Relaxed structures from a DFT study of an adlayer of SiH3 on Mo(110)

They can include metastable forms and reference structures, such as a clean host or a free molecule. Learned potentials proposed many of the starting structures, and made any amorphous part.

A slab (H21Mo64Si7), relaxed in rev-vdW-DF2 with the first 32 atoms held:
92
Lattice="10.9074 0 0 -3.6358 10.2836 0 0 0 22.5" pbc="T T F"
Mo 0 0 6
Mo 2.727 0 6
Mo 5.454 0 6
Mo 8.181 0 6
Mo -0.909 2.571 6
Mo 1.818 2.571 6
Mo 4.545 2.571 6
Mo 7.272 2.571 6
Mo -1.818 5.142 6
Mo 0.909 5.142 6
Mo 3.636 5.142 6
Mo 6.363 5.142 6
Mo -2.727 7.713 6
Mo 0 7.713 6
Mo 2.727 7.713 6
Mo 5.454 7.713 6
Mo 0.909 1.285 8.226
Mo 3.636 1.285 8.226
Mo 6.363 1.285 8.226
Mo 9.089 1.285 8.226
Mo 0 3.856 8.226
Mo 2.727 3.856 8.226
Mo 5.454 3.856 8.226
Mo 8.181 3.856 8.226
Mo -0.909 6.427 8.226
Mo 1.818 6.427 8.226
Mo 4.545 6.427 8.226
Mo 7.272 6.427 8.226
Mo -1.818 8.998 8.226
Mo 0.909 8.998 8.226
Mo 3.636 8.998 8.226
Mo 6.363 8.998 8.226
Mo 8.178 0.003 10.425
Mo 4.556 2.579 10.444
Mo 9.978 2.555 10.424
Mo 0.922 5.148 10.446
Mo 6.36 5.145 10.432
Mo 2.729 0 10.463
Mo 5.44 0.019 10.47
Mo 1.831 2.562 10.491
Mo 7.269 2.576 10.455
Mo 9.091 5.134 10.454
Mo 3.614 5.154 10.492
Mo 0.007 7.706 10.491
Mo 2.728 7.724 10.453
Mo 5.457 7.714 10.455
Mo 8.183 7.695 10.454
Mo -3.615 10.271 10.481
Mo 6.415 1.266 12.649
Mo 9.066 1.287 12.64
Mo -0.007 3.854 12.621
Mo 5.476 3.885 12.643
Mo 4.593 6.407 12.647
Mo 7.271 6.418 12.64
Mo 3.651 9.021 12.634
Mo 6.306 9.034 12.636
Mo 0.818 1.332 12.676
Mo 2.804 3.815 12.7
Mo 8.142 3.89 12.653
Mo -0.935 6.376 12.689
Mo 0.964 9.027 12.686
Mo 3.629 1.273 12.764
Mo 1.806 6.424 12.819
Mo -1.817 8.979 12.752
H 6.466 1.359 14.532
H 9.011 1.364 14.497
Si 9.627 2.917 14.533
H 8.181 3.786 14.533
H 5.638 3.936 14.482
H -0.995 6.308 14.516
H 7.211 6.45 14.508
H 4.679 6.46 14.534
Si -0.204 7.866 14.543
H 6.232 8.949 14.528
H 1.012 9.126 14.505
H 3.71 9.117 14.485
Si 2.084 0.278 14.597
H 3.594 1.18 14.567
H 0.808 1.341 14.557
Si 5.114 2.349 14.555
H 2.742 3.864 14.574
Si 1.215 4.561 14.57
H 1.848 6.243 14.612
Si 3.362 7.49 14.574
Si 7.636 8.051 14.578
H 4.898 2.346 16.033
H 9.829 2.91 16.016
H -0.161 7.84 16.036
H 2.197 0.232 16.091
H 1.092 4.655 16.062
H 3.159 7.486 16.056
H 7.806 8.064 16.066

A slab (H21Mo64Si7), relaxed in rev-vdW-DF2 with the first 32 atoms held:
92
Lattice="10.9074 0 0 -3.6358 10.2836 0 0 0 22.5" pbc="T T F"
Mo 0 0 6
Mo 2.727 0 6
Mo 5.454 0 6
Mo 8.181 0 6
Mo -0.909 2.571 6
Mo 1.818 2.571 6
Mo 4.545 2.571 6
Mo 7.272 2.571 6
Mo -1.818 5.142 6
Mo 0.909 5.142 6
Mo 3.636 5.142 6
Mo 6.363 5.142 6
Mo -2.727 7.713 6
Mo 0 7.713 6
Mo 2.727 7.713 6
Mo 5.454 7.713 6
Mo 0.909 1.285 8.226
Mo 3.636 1.285 8.226
Mo 6.363 1.285 8.226
Mo 9.089 1.285 8.226
Mo 0 3.856 8.226
Mo 2.727 3.856 8.226
Mo 5.454 3.856 8.226
Mo 8.181 3.856 8.226
Mo -0.909 6.427 8.226
Mo 1.818 6.427 8.226
Mo 4.545 6.427 8.226
Mo 7.272 6.427 8.226
Mo -1.818 8.998 8.226
Mo 0.909 8.998 8.226
Mo 3.636 8.998 8.226
Mo 6.363 8.998 8.226
Mo 5.465 0.011 10.44
Mo 4.533 2.571 10.441
Mo 6.352 5.13 10.429
Mo -2.703 7.724 10.445
Mo 2.717 0.017 10.463
Mo -0.886 2.562 10.484
Mo 1.815 2.577 10.45
Mo 7.296 2.561 10.476
Mo 0.912 5.148 10.457
Mo 9.085 5.12 10.467
Mo 3.642 5.155 10.452
Mo -0.003 7.714 10.458
Mo 2.712 7.704 10.463
Mo 5.455 7.697 10.45
Mo 4.548 10.264 10.454
Mo 7.253 10.282 10.477
Mo 6.285 1.321 12.648
Mo 2.747 3.886 12.63
Mo 5.462 3.863 12.641
Mo 7.27 6.422 12.631
Mo 6.369 8.938 12.65
Mo 0.899 9.042 12.623
Mo 3.643 8.978 12.633
Mo 3.696 1.276 12.664
Mo -0.004 3.801 12.713
Mo 8.123 3.915 12.683
Mo -0.842 6.431 12.676
Mo 1.888 6.43 12.705
Mo 4.5 6.45 12.674
Mo -1.814 8.994 12.689
Mo 0.965 1.235 12.765
Mo 9.03 1.304 12.776
H 0.423 5.39 13.653
H 1.092 1.042 14.547
H 6.113 1.232 14.511
H 3.749 1.395 14.549
H 5.45 3.938 14.506
H 2.868 3.993 14.471
H 4.525 6.323 14.547
H 6.35 8.852 14.51
H 3.612 8.999 14.512
H 0.912 9.1 14.488
Si 10.397 0.19 14.568
Si 7.538 0.344 14.588
Si 2.405 2.383 14.564
Si 9.4 2.904 14.632
H -0.074 3.73 14.575
H 8.18 4.026 14.568
Si 6.008 5.509 14.552
H 1.95 6.66 14.571
Si -2.367 7.247 14.551
Si 0.465 7.503 14.576
H -1.925 8.886 14.561
H 2.171 2.392 16.041
H 6.206 5.506 16.036
H -2.456 7.202 16.048
H 10.519 0.222 16.06
H 7.666 0.383 16.081
H 9.415 2.77 16.125
H 0.328 7.481 16.066

A slab (H21Mo64Si7), relaxed in rev-vdW-DF2 with the first 32 atoms held:
92
Lattice="10.9074 0 0 -3.6358 10.2836 0 0 0 22.5" pbc="T T F"
Mo 0 0 6
Mo 2.727 0 6
Mo 5.454 0 6
Mo 8.181 0 6
Mo -0.909 2.571 6
Mo 1.818 2.571 6
Mo 4.545 2.571 6
Mo 7.272 2.571 6
Mo -1.818 5.142 6
Mo 0.909 5.142 6
Mo 3.636 5.142 6
Mo 6.363 5.142 6
Mo -2.727 7.713 6
Mo 0 7.713 6
Mo 2.727 7.713 6
Mo 5.454 7.713 6
Mo 0.909 1.285 8.226
Mo 3.636 1.285 8.226
Mo 6.363 1.285 8.226
Mo 9.089 1.285 8.226
Mo 0 3.856 8.226
Mo 2.727 3.856 8.226
Mo 5.454 3.856 8.226
Mo 8.181 3.856 8.226
Mo -0.909 6.427 8.226
Mo 1.818 6.427 8.226
Mo 4.545 6.427 8.226
Mo 7.272 6.427 8.226
Mo -1.818 8.998 8.226
Mo 0.909 8.998 8.226
Mo 3.636 8.998 8.226
Mo 6.363 8.998 8.226
Mo 0.02 0.006 10.442
Mo 1.822 2.58 10.448
Mo 7.282 2.582 10.446
Mo 9.996 2.561 10.448
Mo 3.622 5.14 10.445
Mo 6.342 5.136 10.438
Mo 5.458 0.001 10.451
Mo 4.54 2.556 10.45
Mo 0.904 5.136 10.453
Mo 9.079 5.151 10.468
Mo -2.722 7.729 10.451
Mo 0.006 7.707 10.479
Mo 2.717 7.728 10.474
Mo 5.442 7.699 10.453
Mo -0.889 10.282 10.464
Mo 4.556 10.273 10.47
Mo 0.923 1.278 12.64
Mo 6.403 1.31 12.627
Mo 5.436 3.872 12.627
Mo 3.601 1.323 12.667
Mo 9.065 1.329 12.673
Mo 2.769 3.814 12.658
Mo 8.218 3.812 12.665
Mo -0.015 3.853 12.658
Mo -0.904 6.381 12.679
Mo 1.827 6.381 12.682
Mo 4.523 6.432 12.681
Mo 7.251 6.414 12.659
Mo -1.818 8.993 12.68
Mo 0.899 8.988 12.748
Mo 3.606 9.042 12.707
Mo 6.363 9.012 12.666
H 0.865 1.307 14.502
H 3.71 1.429 14.544
H 6.407 1.475 14.467
H 2.741 3.687 14.512
H 0.036 3.832 14.511
H 8.086 3.79 14.543
H 5.484 3.856 14.49
H -1.086 6.401 14.527
H 4.363 6.543 14.522
H -1.691 8.88 14.524
H 0.558 8.987 14.542
Si 10.478 0.263 14.562
Si 5.084 0.457 14.551
H 9.203 1.36 14.552
Si 1.431 4.761 14.589
Si 6.797 4.873 14.552
Si -2.445 7.378 14.557
Si 5.148 8.033 14.567
H 3.771 9.005 14.56
Si 1.371 7.446 14.911
H 2.494 7.823 15.838
H 0.263 7.227 15.906
H 10.557 0.077 16.045
H 5.17 0.235 16.023
H 6.721 5.056 16.036
H -2.616 7.399 16.044
H 1.408 4.787 16.088
H 5.336 7.999 16.051

A slab (H24Mo64Si8), relaxed in rev-vdW-DF2 with the first 32 atoms held:
96
Lattice="10.9074 0 0 -3.6358 10.2836 0 0 0 22.5" pbc="T T F"
Mo 0 0 6
Mo 2.727 0 6
Mo 5.454 0 6
Mo 8.181 0 6
Mo -0.909 2.571 6
Mo 1.818 2.571 6
Mo 4.545 2.571 6
Mo 7.272 2.571 6
Mo -1.818 5.142 6
Mo 0.909 5.142 6
Mo 3.636 5.142 6
Mo 6.363 5.142 6
Mo -2.727 7.713 6
Mo 0 7.713 6
Mo 2.727 7.713 6
Mo 5.454 7.713 6
Mo 0.909 1.285 8.226
Mo 3.636 1.285 8.226
Mo 6.363 1.285 8.226
Mo 9.089 1.285 8.226
Mo 0 3.856 8.226
Mo 2.727 3.856 8.226
Mo 5.454 3.856 8.226
Mo 8.181 3.856 8.226
Mo -0.909 6.427 8.226
Mo 1.818 6.427 8.226
Mo 4.545 6.427 8.226
Mo 7.272 6.427 8.226
Mo -1.818 8.998 8.226
Mo 0.909 8.998 8.226
Mo 3.636 8.998 8.226
Mo 6.363 8.998 8.226
Mo 0.007 0.019 10.436
Mo 8.166 -0.001 10.447
Mo 7.272 2.588 10.433
Mo -1.81 5.133 10.447
Mo 0.9 5.124 10.433
Mo 0.002 7.724 10.436
Mo 8.161 7.699 10.437
Mo -0.908 2.568 10.463
Mo 1.824 2.569 10.5
Mo 4.537 2.588 10.45
Mo 3.621 5.138 10.47
Mo 6.355 5.151 10.487
Mo 2.733 7.713 10.475
Mo 5.445 7.712 10.459
Mo -0.885 10.279 10.463
Mo 1.82 10.273 10.473
Mo 9.06 1.275 12.606
Mo 6.354 1.357 12.575
Mo 1.764 6.376 12.579
Mo -0.885 6.47 12.596
Mo -1.853 8.983 12.58
Mo 6.369 9.025 12.591
Mo 0.924 1.208 12.681
Mo 2.732 3.85 12.69
Mo 8.159 3.839 12.715
Mo 0.012 3.851 12.723
Mo 5.462 3.871 12.67
Mo 7.372 6.422 12.717
Mo 3.645 1.293 12.756
Mo 4.587 6.377 12.767
Mo 0.933 8.941 12.822
Mo 3.694 9.001 12.796
H 6.466 1.463 14.415
H 0.581 3.708 14.415
H 1.69 6.176 14.428
H -0.795 6.601 14.416
H -1.967 8.873 14.416
H 6.495 9.099 14.447
H 0.647 1.148 14.531
H 9.07 1.165 14.457
H 5.301 3.886 14.523
Si -1.61 5.131 14.512
H 4.278 6.027 14.525
Si 2.934 7.249 14.523
Si 5.962 7.541 14.55
Si -0.752 10.002 14.549
Si 2.255 10.238 14.546
Si -0.596 2.272 14.554
H 2.83 4.054 14.585
H 7.446 6.758 14.552
H 0.476 8.655 14.552
H 3.856 9.506 14.551
Si 6.873 3.909 14.93
Si 3.174 2.513 14.961
H 2.006 2.288 15.882
H 4.312 2.677 15.931
H 7.025 2.748 15.876
H 6.719 5.067 15.881
H -0.689 2.446 16.033
H -1.553 5.112 16.007
H 2.94 7.451 16.003
H 5.712 7.532 16.021
H -0.788 10.032 16.046
H 2.076 10.192 16.028

A slab (H24Mo64Si8), relaxed in rev-vdW-DF2 with the first 32 atoms held:
96
Lattice="10.9074 0 0 -3.6358 10.2836 0 0 0 22.5" pbc="T T F"
Mo 0 0 6
Mo 2.727 0 6
Mo 5.454 0 6
Mo 8.181 0 6
Mo -0.909 2.571 6
Mo 1.818 2.571 6
Mo 4.545 2.571 6
Mo 7.272 2.571 6
Mo -1.818 5.142 6
Mo 0.909 5.142 6
Mo 3.636 5.142 6
Mo 6.363 5.142 6
Mo -2.727 7.713 6
Mo 0 7.713 6
Mo 2.727 7.713 6
Mo 5.454 7.713 6
Mo 0.909 1.285 8.226
Mo 3.636 1.285 8.226
Mo 6.363 1.285 8.226
Mo 9.089 1.285 8.226
Mo 0 3.856 8.226
Mo 2.727 3.856 8.226
Mo 5.454 3.856 8.226
Mo 8.181 3.856 8.226
Mo -0.909 6.427 8.226
Mo 1.818 6.427 8.226
Mo 4.545 6.427 8.226
Mo 7.272 6.427 8.226
Mo -1.818 8.998 8.226
Mo 0.909 8.998 8.226
Mo 3.636 8.998 8.226
Mo 6.363 8.998 8.226
Mo 0.004 0.014 10.442
Mo 7.271 2.578 10.429
Mo -1.815 5.138 10.444
Mo 0.911 5.136 10.443
Mo 0.012 7.725 10.439
Mo 4.541 10.272 10.434
Mo -0.907 2.574 10.461
Mo 1.815 2.576 10.475
Mo 4.527 2.571 10.458
Mo 3.624 5.136 10.453
Mo 6.362 5.146 10.478
Mo 2.725 7.719 10.482
Mo 5.453 7.705 10.46
Mo 8.168 7.714 10.457
Mo -0.897 10.269 10.464
Mo 1.822 10.28 10.462
Mo 6.373 1.302 12.592
Mo 9.046 1.267 12.621
Mo 5.45 3.874 12.639
Mo 1.815 6.396 12.648
Mo -0.875 6.456 12.584
Mo 6.366 9.012 12.617
Mo 0.932 1.218 12.658
Mo 3.618 1.348 12.721
Mo -0.01 3.843 12.704
Mo 8.152 3.829 12.709
Mo 2.72 3.866 12.7
Mo 4.549 6.413 12.677
Mo 7.349 6.42 12.73
Mo -1.839 9.013 12.654
Mo 3.644 9.003 12.693
Mo 0.847 9.022 12.803
H -0.509 6.324 14.348
H 6.672 1.046 14.373
H 9.109 1.078 14.447
H 0.439 3.689 14.447
H 6.43 9.098 14.441
H 0.692 1.136 14.512
H 5.251 3.938 14.477
Si -1.752 5.194 14.499
H 1.936 6.222 14.467
H 4.662 6.241 14.489
H 3.734 8.948 14.527
H -2.191 8.967 14.507
Si 5.116 0.454 14.578
Si -0.569 2.224 14.556
H 2.696 4.053 14.578
H 7.253 6.671 14.569
Si 5.801 7.535 14.561
Si 2.346 7.876 14.574
Si 6.824 3.802 14.9
Si -0.621 8.915 14.945
Si 3.152 2.524 14.97
H 6.922 2.618 15.815
H 2.015 2.192 15.891
H 6.71 4.943 15.88
H -0.557 7.751 15.894
H -0.709 10.084 15.895
H -0.695 2.38 16.034
H 4.232 2.891 15.956
H -1.663 5.213 15.991
H 5.65 7.636 16.042
H 5.304 0.332 16.056
H 2.44 7.83 16.064

A slab (H24Mo64Si8), relaxed in rev-vdW-DF2 with the first 32 atoms held:
96
Lattice="10.9074 0 0 -3.6358 10.2836 0 0 0 22.5" pbc="T T F"
Mo 0 0 6
Mo 2.727 0 6
Mo 5.454 0 6
Mo 8.181 0 6
Mo -0.909 2.571 6
Mo 1.818 2.571 6
Mo 4.545 2.571 6
Mo 7.272 2.571 6
Mo -1.818 5.142 6
Mo 0.909 5.142 6
Mo 3.636 5.142 6
Mo 6.363 5.142 6
Mo -2.727 7.713 6
Mo 0 7.713 6
Mo 2.727 7.713 6
Mo 5.454 7.713 6
Mo 0.909 1.285 8.226
Mo 3.636 1.285 8.226
Mo 6.363 1.285 8.226
Mo 9.089 1.285 8.226
Mo 0 3.856 8.226
Mo 2.727 3.856 8.226
Mo 5.454 3.856 8.226
Mo 8.181 3.856 8.226
Mo -0.909 6.427 8.226
Mo 1.818 6.427 8.226
Mo 4.545 6.427 8.226
Mo 7.272 6.427 8.226
Mo -1.818 8.998 8.226
Mo 0.909 8.998 8.226
Mo 3.636 8.998 8.226
Mo 6.363 8.998 8.226
Mo 4.529 2.574 10.433
Mo 7.281 2.587 10.437
Mo 0.896 5.139 10.439
Mo 3.649 5.166 10.431
Mo 0 7.737 10.44
Mo 8.165 7.707 10.427
Mo 4.528 10.274 10.439
Mo 2.732 0.011 10.478
Mo 10.89 0 10.46
Mo -0.899 2.571 10.491
Mo 1.812 2.56 10.48
Mo -1.809 5.131 10.478
Mo 6.39 5.132 10.467
Mo 2.721 7.717 10.459
Mo 5.454 7.714 10.495
Mo 1.814 10.282 10.476
Mo 9.045 1.228 12.575
Mo 6.364 1.359 12.575
Mo 5.416 3.839 12.581
Mo 2.731 3.916 12.567
Mo 1.795 6.414 12.59
Mo -0.906 6.504 12.562
Mo -1.88 8.988 12.58
Mo 4.582 6.341 12.688
Mo 6.358 8.981 12.677
Mo 0.942 1.22 12.832
Mo 3.713 1.281 12.827
Mo 8.212 3.805 12.823
Mo 0.063 3.854 12.836
Mo 7.289 6.435 12.759
Mo 0.942 8.938 12.781
Mo 3.703 8.967 12.765
H 8.936 1.072 14.436
H 6.532 1.47 14.434
H 5.328 3.736 14.425
H 2.898 4.081 14.419
H -0.796 6.668 14.428
H -1.894 8.796 14.416
Si 2.283 2.568 14.548
Si -1.396 5.158 14.548
H 4.318 6.142 14.536
H 1.803 6.282 14.457
Si 3.099 7.28 14.549
H 0.53 8.604 14.543
H 3.963 9.424 14.507
Si -0.681 9.864 14.544
Si 2.344 10.217 14.521
H 0.5 0.908 14.581
H 3.876 1.827 14.566
Si -0.752 2.149 14.551
H 7.757 3.511 14.553
H 0.206 4.403 14.573
Si 6.534 4.862 14.551
H 6.402 9.202 14.57
Si 6.791 7.675 14.952
H 5.643 7.421 15.89
H 7.935 7.898 15.909
H -0.769 2.363 16.03
H 2.079 2.517 16.027
H 6.5 4.901 16.047
H -1.584 5.093 16.029
H 3.034 7.526 16.021
H -0.708 10.059 16.026
H 2.148 10.134 16
